Relaxed point defects in Sc4Hf3O12 (P1)

Each is one defect in a periodic cell, named by the atoms that it adds and removes. Nearby atoms may have rearranged, and its site needn't be the most stable one. Unless it was free, the lattice is the bulk crystal's, which may come from another functional.

One interstitial Cu atom (CuHf18O72Sc24, charge +1), loosely relaxed in r2SCAN:
115
Lattice="6.1208 7.2546 -5.9146 -6.1403 7.2689 -5.9172 3.0933 3.6433 11.809" pbc="T T T"
Hf -0.908 12.214 -9.529
Sc 1.868 12.883 -7.771
O -0.217 13.181 -7.849
O 2.221 11.014 -6.977
Sc -2.192 9.83 -6.797
Sc 3.977 9.796 -6.789
O -2.002 7.787 -6.316
O 0.361 9.268 -6.314
O -1.184 11.251 -5.583
O -4.204 6.773 -5.373
O 1.933 6.758 -5.368
O 0.905 12.82 -5.34
Hf 1.133 10.781 -5.18
O -3.269 9.638 -4.881
O 2.892 9.624 -4.852
O 1.889 15.671 -4.862
Hf -2.798 7.716 -4.205
Hf 3.281 7.722 -4.15
Hf 2.283 13.777 -4.121
O -0.806 7.299 -3.993
O 5.28 7.258 -4.013
Hf -1.834 11.092 -3.661
Hf -0.891 4.941 -3.604
Hf 4.222 10.936 -3.596
O -2.808 5.686 -3.476
O 0.117 10.254 -3.487
O 2.314 11.71 -3.462
O 3.307 5.666 -3.448
O -4.241 7.673 -2.583
O 1.851 7.658 -2.586
O 4.021 9.101 -2.573
O -2.087 9.17 -2.615
O 0.857 13.705 -2.576
O 3.002 15.218 -2.574
Sc -0.037 8.429 -2.369
Sc 6.023 8.259 -2.328
O -0.223 5.826 -1.904
O 4.825 11.839 -1.898
O -1.212 11.912 -1.918
Sc 1.857 5.628 -1.833
Sc 0.86 11.68 -1.826
O 2.187 3.749 -1.061
O 1.159 9.787 -1.055
Sc 2.93 8.6 -0.859
Sc 1.922 14.672 -0.875
Sc -2.998 8.513 -0.753
O 0.298 2.014 -0.434
O -3.011 6.505 -0.393
O 3.11 6.572 -0.411
O -0.792 8.09 -0.419
O 5.436 8.053 -0.361
O 2.081 12.634 -0.402
O 4.448 14.106 -0.41
Sc -1.027 6.042 -0.014
Sc 5.104 6.062 -0.034
Sc 4.041 12.117 -0.013
O -1.184 3.977 0.398
O 3.895 10.03 0.398
O -2.205 10.06 0.406
O 2.902 16.082 0.37
O 0.911 5.582 0.549
O 6.036 11.63 0.506
O -0.103 11.63 0.557
Hf 1.049 3.533 0.701
Hf 0.07 9.596 0.752
Hf 6.223 9.558 0.761
O 1.821 8.409 1.059
O 0.843 14.495 1.057
Hf 2.273 6.529 1.779
Hf 1.27 12.601 1.772
O -1.826 6.11 1.937
O 4.297 6.06 1.918
O 3.269 12.159 1.931
Hf -2.938 9.803 2.315
Hf 3.193 9.772 2.306
O 0.105 2.882 2.411
O 2.305 4.471 2.408
O -0.913 9.036 2.44
O 5.223 9.01 2.441
O 1.281 10.522 2.436
O 7.4 10.514 2.423
O 4.204 15.108 2.441
Cu 2.168 2.646 3.254
O 3.015 7.929 3.311
O -0.156 12.518 3.326
O 5.966 12.501 3.313
O 2.002 14.029 3.321
O 0.84 6.445 3.359
Sc -1.063 7.244 3.549
Sc 5.089 7.197 3.563
Sc 4.067 13.279 3.551
O -2.244 10.686 3.99
O 3.878 10.658 3.987
Sc -0.169 10.481 4.075
Sc 5.952 10.463 4.073
Sc 0.73 4.525 4.292
O 0.187 8.618 4.849
O 6.313 8.589 4.846
O 1.164 2.564 4.897
Sc 1.942 7.44 5.043
O 2.107 5.412 5.542
O 4.442 6.863 5.506
O 7.21 11.408 5.474
Sc 4.096 4.871 5.885
Sc 3.085 10.921 5.862
O 2.903 8.836 6.288
Hf -0.929 8.37 6.644
Hf 5.208 8.363 6.652
O 0.839 7.232 6.97
Hf 1.283 5.344 7.684
O 3.28 4.876 7.837
O 4.213 7.817 8.338
O 2.005 6.746 9.219
Sc 4.069 6.002 9.444
Sc 3.073 3.651 11.772

One interstitial Cu atom (CuHf18O72Sc24, charge +3, atomic moments summing to 1.9 μB), loosely relaxed in r2SCAN:
115
Lattice="6.1208 7.2546 -5.9146 -6.1403 7.2689 -5.9172 3.0933 3.6433 11.809" pbc="T T T"
Hf -0.915 12.206 -9.554
O -0.222 13.193 -7.847
Sc 1.866 12.841 -7.733
O 2.21 11.01 -6.965
Sc -2.168 9.849 -6.831
Sc 3.983 9.768 -6.788
O -2.033 7.832 -6.273
O 0.321 9.281 -6.318
O -1.252 11.246 -5.553
O -4.216 6.748 -5.38
O 1.907 6.753 -5.367
O 0.891 12.793 -5.338
Hf 1.115 10.755 -5.167
O 1.888 15.679 -4.872
O -3.442 9.614 -4.767
O 2.859 9.609 -4.849
Hf -2.788 7.654 -4.262
Hf 3.257 7.706 -4.176
Hf 2.267 13.774 -4.12
O 5.251 7.197 -4.037
O -0.813 7.329 -3.965
Hf -0.904 4.929 -3.569
Hf 4.176 10.932 -3.566
Hf -1.823 11.156 -3.603
O 0.064 10.243 -3.469
O -2.824 5.718 -3.434
O 3.292 5.656 -3.444
O 2.305 11.69 -3.44
O 1.829 7.655 -2.591
O -4.28 7.77 -2.642
O 4.026 9.075 -2.584
O -2.229 9.274 -2.581
O 0.847 13.708 -2.592
O 2.995 15.226 -2.581
Sc -0.019 8.426 -2.363
Sc 5.922 8.122 -2.336
Sc 1.874 5.618 -1.85
O -0.212 5.799 -1.866
O 4.878 11.78 -1.909
O -1.186 11.98 -1.901
Sc 0.865 11.692 -1.786
O 1.158 9.781 -1.053
O 2.179 3.721 -1.032
Sc 2.908 8.597 -0.856
Sc 1.9 14.678 -0.892
Sc -2.986 8.544 -0.705
O 0.201 2.008 -0.495
O -3.019 6.519 -0.407
O 3.103 6.571 -0.431
O -0.802 8.091 -0.432
O 2.1 12.644 -0.41
O 4.483 14.077 -0.427
O 5.478 8.042 -0.35
Sc 5.077 6.049 -0.019
Sc -1.039 6.057 0.004
Sc 4.056 12.097 -0.026
O 2.909 16.058 0.349
O 3.889 10.014 0.382
O -2.175 10.07 0.426
O -1.189 3.958 0.451
O -0.089 11.643 0.53
O 6.065 11.59 0.487
Hf 0.939 3.509 0.606
O 0.9 5.548 0.633
Hf 6.239 9.543 0.769
Hf 0.056 9.61 0.752
O 1.811 8.39 1.062
O 0.845 14.499 1.054
Hf 2.226 6.558 1.811
Hf 1.281 12.599 1.755
O 4.221 6.031 1.929
O -1.849 6.102 1.948
O 3.281 12.149 1.918
Hf -2.932 9.814 2.328
Hf 3.193 9.786 2.3
O 0.184 2.732 2.388
O -0.906 9.039 2.447
O 5.231 9.017 2.42
O 1.278 10.522 2.417
O 7.406 10.511 2.431
O 4.195 15.113 2.453
O 2.293 4.358 2.686
Cu 1.998 2.441 3.007
O 3.017 7.952 3.321
O -0.143 12.52 3.317
O 5.967 12.496 3.324
O 2.002 14.025 3.322
O 0.847 6.453 3.373
Sc -1.066 7.254 3.543
Sc 4.069 13.263 3.546
Sc 5.072 7.192 3.579
O -2.227 10.697 3.992
O 3.867 10.67 3.99
Sc -0.164 10.479 4.066
Sc 5.946 10.455 4.061
Sc 0.785 4.576 4.338
O 1.351 2.601 4.824
O 6.285 8.578 4.839
O 0.194 8.63 4.857
Sc 1.95 7.479 5.067
O 4.415 6.879 5.516
O 7.187 11.386 5.487
O 2.109 5.461 5.594
Sc 9.179 10.874 5.839
Sc 4.097 4.89 5.9
Sc 3.081 10.927 5.867
O 2.882 8.857 6.324
Hf -0.939 8.337 6.64
Hf 5.197 8.36 6.659
O 0.823 7.247 6.998
Hf 1.282 5.345 7.688
O 3.28 4.869 7.841
O 4.206 7.81 8.349
O 1.997 6.74 9.219
Sc 4.071 5.981 9.413

One interstitial Cu atom (CuHf18O72Sc24, charge -1), loosely relaxed in r2SCAN:
115
Lattice="6.1208 7.2546 -5.9146 -6.1403 7.2689 -5.9172 3.0933 3.6433 11.809" pbc="T T T"
Hf -0.902 12.196 -9.494
O -0.21 13.118 -7.833
Sc 1.849 12.888 -7.701
O 2.185 11.001 -6.971
Sc -2.165 9.75 -6.795
Sc 3.946 9.807 -6.783
O -2.029 7.757 -6.315
O 4.12 7.77 -6.315
O 0.343 9.219 -6.311
Sc -0.943 13.413 -5.92
O -1.088 11.215 -5.597
O 1.93 6.743 -5.439
O 0.952 12.84 -5.394
O -4.232 6.773 -5.297
Hf 1.062 10.777 -5.17
O 2.853 9.62 -4.874
O -3.346 9.58 -4.825
O 1.823 15.682 -4.828
Hf 3.295 7.746 -4.199
Hf -2.852 7.742 -4.095
Hf 2.282 13.801 -4.13
O -0.843 7.262 -3.97
O 5.297 7.31 -3.983
Hf -0.941 4.937 -3.603
O 3.308 5.657 -3.577
Hf 4.196 10.995 -3.604
Hf -2.023 11.065 -3.641
O 0.069 10.249 -3.472
O 2.271 11.704 -3.493
O -2.845 5.669 -3.415
O 1.8 7.668 -2.721
O -4.285 7.671 -2.551
O 4.002 9.146 -2.603
O -2.121 9.154 -2.587
O 0.892 13.699 -2.565
O 3.004 15.225 -2.578
Sc 6.074 8.429 -2.355
Sc -0.068 8.459 -2.378
Sc 1.837 5.639 -2.08
O -0.217 5.759 -1.887
Sc 0.839 11.651 -1.857
O -1.185 11.949 -1.929
O 4.803 11.85 -1.881
O 2.139 3.709 -1.2
O 1.224 9.774 -1.058
Sc -3.208 8.632 -0.879
Sc 2.971 8.576 -0.885
Sc 1.963 14.64 -0.86
O 3.23 6.549 -0.805
O 0.305 2.017 -0.414
O -3.018 6.61 -0.4
O -0.662 8.059 -0.421
O 5.419 8.105 -0.399
O 2.064 12.591 -0.404
O 4.356 14.119 -0.393
Sc -2.053 12.082 -0.062
Sc -0.01 0.021 -0.011
Sc -1.044 6.065 -0.016
Sc 4.032 12.095 -0.003
Cu 3.094 4.834 0.099
O -1.246 3.974 0.382
O -2.251 10.019 0.373
O 3.889 10.01 0.426
O 2.881 16.098 0.401
O -0.11 11.548 0.566
O 6.01 11.613 0.55
Hf 0.144 9.507 0.749
Hf 1.072 3.523 0.782
Hf 6.196 9.573 0.79
O 0.725 5.594 0.851
O 0.85 14.448 1.049
O 1.906 8.295 1.071
Hf 1.261 12.557 1.749
O 4.385 6.213 1.931
O 3.256 12.188 1.928
O -1.868 6.086 1.952
Hf 2.241 6.362 1.972
Hf 3.193 9.653 2.33
Hf -2.933 9.802 2.295
O -0.906 9.013 2.427
O 1.308 10.464 2.436
O 4.18 15.066 2.447
O 0.11 2.992 2.479
O 5.223 8.994 2.478
O 7.402 10.517 2.453
O 2.376 4.488 3.03
O -0.156 12.466 3.315
O 5.946 12.481 3.342
O 1.97 14.008 3.336
O 3.003 7.893 3.418
O 0.787 6.44 3.504
Sc 5.106 7.143 3.597
Sc -1.093 7.21 3.581
Sc 4.051 13.254 3.554
Sc -0.17 10.448 4.048
O -2.236 10.646 4.012
O 3.839 10.638 3.98
Sc 5.92 10.455 4.111
Sc 0.783 4.428 4.279
O 6.35 8.576 4.847
O 1.165 2.523 4.913
O 0.127 8.607 4.882
Sc 1.876 7.402 5.101
O 4.464 6.815 5.547
O 2.081 5.4 5.664
Sc 3.053 10.884 5.871
O 2.851 8.82 6.289
Hf 5.234 8.337 6.609
Hf -0.972 8.379 6.673
O 0.785 7.227 7.009
Hf 1.297 5.317 7.698
O 3.304 4.826 7.858
O 4.185 7.819 8.277
O 2.006 6.718 9.213
Sc 4.061 5.991 9.457

One interstitial Cu atom (CuHf18O72Sc24, charge -3), loosely relaxed in r2SCAN:
115
Lattice="6.1208 7.2546 -5.9146 -6.1403 7.2689 -5.9172 3.0933 3.6433 11.809" pbc="T T T"
Hf -0.924 12.26 -9.541
O 1.149 11.596 -9.347
O -0.395 13.088 -7.784
Sc 1.706 12.924 -7.425
O 1.961 10.985 -6.895
Sc -2.138 9.803 -6.769
Sc 3.802 10.053 -6.839
O 0.183 9.291 -6.368
O 4.09 7.909 -6.304
Sc 6.069 7.299 -5.925
O -1.232 11.258 -5.514
O 1.914 6.82 -5.412
O -4.299 6.836 -5.327
O 0.807 12.809 -5.267
Hf 0.943 10.747 -5.099
O -3.226 9.695 -4.855
O 2.766 9.684 -4.82
O 1.813 15.743 -4.726
O -2.415 5.794 -4.226
Hf 3.256 7.797 -4.163
O -0.764 7.872 -4.159
Hf -2.828 7.794 -4.064
O 5.245 7.287 -3.98
Hf 2.278 13.787 -4.037
Hf -0.846 4.589 -3.561
Hf 4.189 11.012 -3.576
Hf -1.952 11.052 -3.586
O 3.256 5.677 -3.535
O 0.049 10.357 -3.353
O 2.276 11.752 -3.378
O -4.384 7.608 -2.595
O 1.893 7.719 -2.586
O 4.018 9.181 -2.578
O -2.229 9.388 -2.508
O 0.787 13.735 -2.516
O 3.014 15.189 -2.533
Sc -0.173 8.294 -2.325
Sc 6.072 8.429 -2.328
Cu -2.129 6.086 -2.189
O -0.01 5.915 -2.139
Sc 1.934 5.621 -1.865
O 4.9 11.84 -1.861
O -1.285 12.033 -1.918
Sc 0.781 11.682 -1.781
O 2.241 3.751 -1.061
O 1.147 9.806 -1.015
Sc -3.086 8.509 -0.907
Sc 2.877 8.634 -0.894
Sc 1.851 14.691 -0.864
O 3.063 6.603 -0.409
O 5.423 8.051 -0.37
O 2.106 12.658 -0.406
O 4.507 14.112 -0.356
O 0.466 1.979 -0.331
O -0.706 8.027 -0.28
Sc -1.126 6.012 -0.063
Sc 5.016 6.074 0.004
O -3.21 6.606 -0.045
Sc 4.083 12.128 -0.005
O 2.847 16.103 0.338
O -1.196 3.919 0.444
O -2.196 10.009 0.402
O 3.828 10.046 0.384
O 0.88 5.549 0.533
O -0.109 11.645 0.495
O 6.011 11.531 0.605
Hf 1.133 3.518 0.76
Hf 6.222 9.5 0.783
Hf 0.048 9.576 0.753
O 0.806 14.489 1.023
O 1.815 8.415 1.077
Hf 1.264 12.61 1.727
Hf 2.2 6.535 1.769
O 4.205 6.117 1.922
O 3.255 12.185 1.926
O -1.822 6.036 1.998
Hf -2.94 9.793 2.301
Hf 3.185 9.766 2.305
O 5.165 8.966 2.424
O 1.267 10.523 2.399
O 0.12 2.98 2.467
O 2.258 4.487 2.46
O -0.935 9.034 2.481
O 7.386 10.502 2.605
O -0.127 12.493 3.281
O 5.886 12.566 3.317
O 1.977 14.061 3.268
O 0.835 6.437 3.359
O 2.959 7.952 3.354
Sc 3.997 13.349 3.538
Sc -1.052 7.196 3.604
Sc 5.009 7.165 3.578
O -2.245 10.743 3.989
O 3.846 10.667 3.98
Sc 0.848 4.351 4.082
Sc -0.163 10.462 4.053
Sc 5.91 10.546 4.192
O 0.211 8.593 4.847
O 1.176 2.5 4.881
O 6.237 8.615 4.862
Sc 1.955 7.368 5.076
O 1.036 11.411 5.392
O 2.084 5.309 5.485
O 4.354 6.852 5.517
Sc 4.055 4.829 5.875
Sc 2.98 10.91 5.877
O 2.976 8.82 6.345
Hf 5.134 8.396 6.641
Hf -0.874 8.466 6.662
O 0.874 7.079 7.005
Hf 1.251 5.209 7.718
O 3.274 4.757 7.799
O 4.264 7.606 8.311
O 2.102 6.466 9.269
Sc 4.109 5.839 9.509

One interstitial Cu atom (CuHf18O72Sc24, charge -2, atomic moments summing to 0.7 μB), loosely relaxed in r2SCAN:
115
Lattice="6.1208 7.2546 -5.9146 -6.1403 7.2689 -5.9172 3.0933 3.6433 11.809" pbc="T T T"
Hf -0.925 12.25 -9.541
O 1.153 11.6 -9.336
O -0.407 13.087 -7.781
Sc 1.663 12.912 -7.4
O 1.998 10.983 -6.889
Sc -2.141 9.812 -6.775
Sc 3.82 9.99 -6.813
O 0.201 9.292 -6.355
O 4.087 7.9 -6.302
Sc 6.069 7.293 -5.933
O -1.231 11.253 -5.499
O 1.915 6.815 -5.406
O -4.3 6.847 -5.336
O 0.819 12.813 -5.288
Hf 0.962 10.751 -5.098
O -3.239 9.689 -4.861
O 2.779 9.672 -4.815
O 1.807 15.754 -4.735
O -2.428 5.801 -4.216
Hf 3.268 7.782 -4.16
Hf -2.838 7.801 -4.113
O -0.775 7.837 -4.129
O 5.261 7.28 -3.981
Hf 2.277 13.797 -4.05
Hf -0.834 4.609 -3.58
Hf -1.957 11.04 -3.579
Hf 4.188 11.007 -3.575
O 3.258 5.678 -3.525
O 0.055 10.336 -3.357
O 2.272 11.752 -3.396
O -4.332 7.58 -2.569
O 1.895 7.719 -2.585
O 4.027 9.168 -2.576
O -2.22 9.335 -2.514
O 0.791 13.733 -2.526
O 3.008 15.193 -2.541
Sc -0.107 8.351 -2.336
Sc 6.08 8.416 -2.339
Cu -2.162 6.019 -2.172
O -0.027 5.925 -2.136
Sc 1.925 5.621 -1.859
O 4.894 11.837 -1.865
O -1.283 12.006 -1.915
Sc 0.787 11.689 -1.782
O 2.232 3.752 -1.058
O 1.15 9.803 -1.024
Sc -3.136 8.572 -0.87
Sc 2.893 8.633 -0.884
Sc 1.859 14.688 -0.864
O 3.062 6.603 -0.403
O 5.43 8.051 -0.379
O 2.103 12.654 -0.406
O 4.5 14.111 -0.359
O 0.438 1.985 -0.337
O -0.724 8.035 -0.338
O -3.195 6.652 -0.075
Sc -1.111 6.021 -0.031
Sc 5.009 6.073 0.012
Sc 4.081 12.128 -0.005
O 2.863 16.099 0.342
O -1.206 3.931 0.436
O -2.206 10.02 0.4
O 3.836 10.041 0.389
O 0.878 5.552 0.538
O -0.107 11.635 0.5
O 6.013 11.537 0.597
Hf 0.044 9.572 0.75
Hf 1.121 3.52 0.755
Hf 6.206 9.509 0.785
O 0.815 14.492 1.028
O 1.805 8.412 1.073
Hf 1.265 12.608 1.731
Hf 2.204 6.535 1.776
O 4.208 6.112 1.929
O 3.257 12.183 1.928
O -1.827 6.044 1.995
Hf -2.946 9.801 2.307
Hf 3.178 9.768 2.309
O 5.166 8.974 2.431
O 1.263 10.523 2.403
O 0.116 2.969 2.461
O 2.257 4.478 2.457
O -0.939 9.032 2.468
O 7.383 10.506 2.599
O 2.958 7.949 3.348
O -0.128 12.499 3.288
O 5.89 12.559 3.327
O 1.982 14.057 3.275
O 0.831 6.438 3.359
Sc 4.003 13.347 3.542
Sc -1.056 7.204 3.603
Sc 5.015 7.17 3.577
O -2.243 10.746 3.987
O 3.84 10.664 3.986
Sc 0.843 4.363 4.081
Sc -0.162 10.468 4.054
Sc 5.903 10.533 4.179
O 0.201 8.598 4.845
O 1.18 2.5 4.872
O 6.25 8.615 4.862
Sc 1.943 7.37 5.067
O 1.035 11.419 5.415
O 2.086 5.313 5.478
O 4.367 6.853 5.513
Sc 4.058 4.845 5.881
Sc 2.991 10.913 5.882
O 2.975 8.819 6.339
Hf 5.146 8.392 6.638
Hf -0.889 8.464 6.658
O 0.873 7.09 6.999
Hf 1.245 5.22 7.719
O 3.265 4.772 7.803
O 4.262 7.616 8.309
O 2.09 6.497 9.271
Sc 4.102 5.846 9.507

One interstitial Cu atom (CuHf18O72Sc24, atomic moments summing to 0.7 μB), loosely relaxed in r2SCAN:
115
Lattice="6.1208 7.2546 -5.9146 -6.1403 7.2689 -5.9172 3.0933 3.6433 11.809" pbc="T T T"
Hf -0.928 12.209 -9.508
Sc 1.855 12.9 -7.761
O -0.225 13.167 -7.838
O 2.207 11.021 -6.97
Sc -2.227 9.829 -6.766
Sc 3.963 9.794 -6.776
O -2.005 7.783 -6.319
O 4.105 7.757 -6.324
O 0.37 9.257 -6.3
Sc 6.092 7.271 -5.926
O -1.203 11.231 -5.567
O 1.924 6.743 -5.36
O -4.21 6.765 -5.372
O 0.885 12.823 -5.329
Hf 1.125 10.782 -5.174
O -3.316 9.592 -4.873
O 1.864 15.68 -4.868
O 2.886 9.619 -4.844
Hf -2.815 7.728 -4.176
Hf 3.279 7.713 -4.14
Hf 2.273 13.788 -4.129
O -0.812 7.261 -4.006
O 5.275 7.276 -3.993
Hf -0.914 4.952 -3.609
Hf 4.225 10.937 -3.589
Hf -1.826 11.099 -3.609
O -2.835 5.689 -3.453
O 0.129 10.23 -3.483
O 2.309 11.715 -3.478
O 3.294 5.658 -3.438
O 1.861 7.649 -2.575
O -4.249 7.707 -2.568
O -2.039 9.092 -2.635
O 4.015 9.117 -2.566
O 0.877 13.721 -2.576
O 2.995 15.224 -2.569
Sc -0.04 8.401 -2.364
Sc 6.038 8.32 -2.297
O -0.247 5.852 -1.917
O 4.761 11.856 -1.882
O -1.131 11.977 -1.94
Sc 1.827 5.625 -1.815
Sc 0.902 11.67 -1.841
O 2.17 3.744 -1.062
O 1.163 9.784 -1.046
Sc 1.914 14.672 -0.866
Sc -2.981 8.532 -0.763
Sc 2.945 8.59 -0.846
O 0.278 2.013 -0.426
O -3.031 6.507 -0.399
O 3.089 6.557 -0.399
O -0.792 8.086 -0.408
O 2.062 12.633 -0.39
O 4.425 14.111 -0.402
O 5.358 8.035 -0.339
Sc -1.053 6.042 -0.022
Sc 5.084 6.041 -0.031
Sc 4.013 12.124 0.011
O -1.202 3.983 0.396
O -2.201 10.03 0.44
O 3.884 10.036 0.422
O 2.877 16.086 0.387
O 0.877 5.61 0.496
O 6.003 11.631 0.539
O -0.139 11.62 0.576
Hf 1.048 3.552 0.714
Hf 6.173 9.545 0.779
Hf 0.06 9.594 0.763
O 1.82 8.419 1.058
O 0.822 14.484 1.067
Hf 2.267 6.519 1.753
Hf 1.231 12.593 1.788
O -1.836 6.125 1.931
O 4.305 6.082 1.921
O 3.237 12.167 1.947
O 2.321 4.496 2.191
Hf -2.952 9.808 2.33
Hf 3.171 9.753 2.323
O 0.105 2.938 2.429
O 7.376 10.507 2.437
O 4.185 15.097 2.447
O -0.918 9.033 2.461
O 5.195 8.991 2.469
O 1.264 10.514 2.453
O 2.991 7.912 3.316
O -0.183 12.509 3.34
O 5.944 12.495 3.336
O 1.973 14.027 3.343
O 0.832 6.412 3.355
Cu 2.304 2.892 3.469
Sc -1.07 7.234 3.551
Sc 5.084 7.159 3.576
Sc 4.046 13.279 3.564
O 3.862 10.65 3.994
O -2.261 10.684 4.008
Sc -0.186 10.475 4.097
Sc 5.936 10.451 4.091
Sc 0.678 4.536 4.371
O 0.973 2.52 4.877
O 0.174 8.602 4.856
O 6.3 8.575 4.858
Sc 1.925 7.438 5.048
O 4.41 6.84 5.511
O 2.048 5.447 5.608
Sc 4.028 4.805 5.815
Sc 3.072 10.918 5.869
O 2.89 8.826 6.286
Hf 5.186 8.34 6.654
Hf -0.946 8.367 6.659
O 0.812 7.247 6.998
Hf 1.269 5.348 7.705
O 3.26 4.856 7.837
O 4.186 7.82 8.347
O 1.989 6.743 9.229
Sc 4.042 5.99 9.45

One interstitial Cu atom (CuHf18O72Sc24, charge +2, atomic moments summing to 1 μB), loosely relaxed in r2SCAN:
115
Lattice="6.1208 7.2546 -5.9146 -6.1403 7.2689 -5.9172 3.0933 3.6433 11.809" pbc="T T T"
Hf -0.921 12.213 -9.542
O -0.235 13.196 -7.844
Sc 1.857 12.867 -7.73
O 2.214 11.018 -6.975
Sc 3.982 9.781 -6.797
Sc -2.195 9.851 -6.818
O -2.027 7.836 -6.266
O 0.357 9.27 -6.313
O -1.243 11.23 -5.546
O -4.215 6.765 -5.366
O 1.915 6.753 -5.367
O 0.898 12.806 -5.359
Hf 1.13 10.769 -5.169
O 1.89 15.685 -4.878
O 2.88 9.615 -4.849
O -3.416 9.621 -4.739
Hf -2.767 7.667 -4.224
Hf 3.251 7.709 -4.154
Hf 2.27 13.779 -4.129
O 5.249 7.217 -4.026
O -0.786 7.265 -3.987
Hf -0.896 4.942 -3.587
Hf 4.204 10.926 -3.584
Hf -1.836 11.085 -3.605
O 0.106 10.256 -3.475
O 2.305 11.708 -3.462
O -2.822 5.709 -3.435
O 3.291 5.652 -3.442
O 1.838 7.64 -2.583
O -4.268 7.759 -2.608
O 3.997 9.076 -2.56
O -2.063 9.152 -2.601
O 0.848 13.704 -2.59
O 2.99 15.225 -2.581
Sc -0.041 8.422 -2.358
Sc 5.934 8.173 -2.335
O -0.215 5.805 -1.876
O 4.851 11.821 -1.907
O -1.199 11.918 -1.898
Sc 1.863 5.616 -1.836
Sc 0.867 11.678 -1.82
O 2.171 3.722 -1.026
O 1.153 9.781 -1.047
Sc 1.908 14.672 -0.884
Sc -2.98 8.543 -0.751
Sc 2.896 8.591 -0.849
O 0.217 2.013 -0.477
O -3.016 6.53 -0.408
O 3.101 6.562 -0.407
O 5.47 8.042 -0.35
O -0.784 8.086 -0.404
O 2.087 12.634 -0.409
O 4.459 14.096 -0.416
Sc 5.08 6.044 -0.01
Sc -1.038 6.058 -0.002
Sc 4.046 12.102 -0.023
O -1.215 3.989 0.4
O 3.879 10.021 0.384
O -2.186 10.066 0.414
O 2.902 16.071 0.359
O 6.055 11.6 0.484
O 0.899 5.554 0.618
O -0.097 11.634 0.56
Hf 0.937 3.516 0.651
Hf 6.247 9.544 0.757
Hf 0.063 9.598 0.762
O 1.814 8.388 1.078
O 0.85 14.496 1.058
Hf 2.246 6.528 1.812
Hf 1.273 12.599 1.767
O 4.247 6.018 1.939
O -1.846 6.117 1.941
O 3.274 12.162 1.924
Hf -2.934 9.811 2.318
Hf 3.194 9.768 2.3
O 0.036 2.803 2.355
O 5.235 9.009 2.413
O 1.284 10.521 2.438
O 7.405 10.516 2.423
O -0.913 9.046 2.457
O 4.189 15.121 2.452
O 2.279 4.385 2.632
Cu 1.984 2.454 3.031
O 3.023 7.933 3.323
O -0.153 12.519 3.327
O 5.96 12.5 3.311
O 1.994 14.03 3.337
O 0.837 6.461 3.373
Sc -1.075 7.248 3.548
Sc 4.068 13.279 3.549
Sc 5.082 7.193 3.568
O -2.239 10.698 3.993
O 3.875 10.653 3.984
Sc -0.173 10.484 4.079
Sc 5.954 10.458 4.06
Sc 0.765 4.567 4.315
O 1.3 2.602 4.821
O 6.298 8.583 4.839
O 0.187 8.632 4.861
Sc 1.937 7.467 5.058
O 4.448 6.86 5.509
O 7.193 11.394 5.471
O 2.108 5.451 5.577
Sc 9.177 10.888 5.848
Sc 4.101 4.881 5.897
Sc 3.086 10.921 5.858
O 2.903 8.832 6.299
Hf -0.942 8.358 6.646
Hf 5.203 8.359 6.655
O 0.822 7.248 6.989
Hf 1.279 5.349 7.682
O 3.277 4.868 7.838
O 4.208 7.811 8.346
O 2 6.741 9.21
Sc 4.061 5.986 9.425
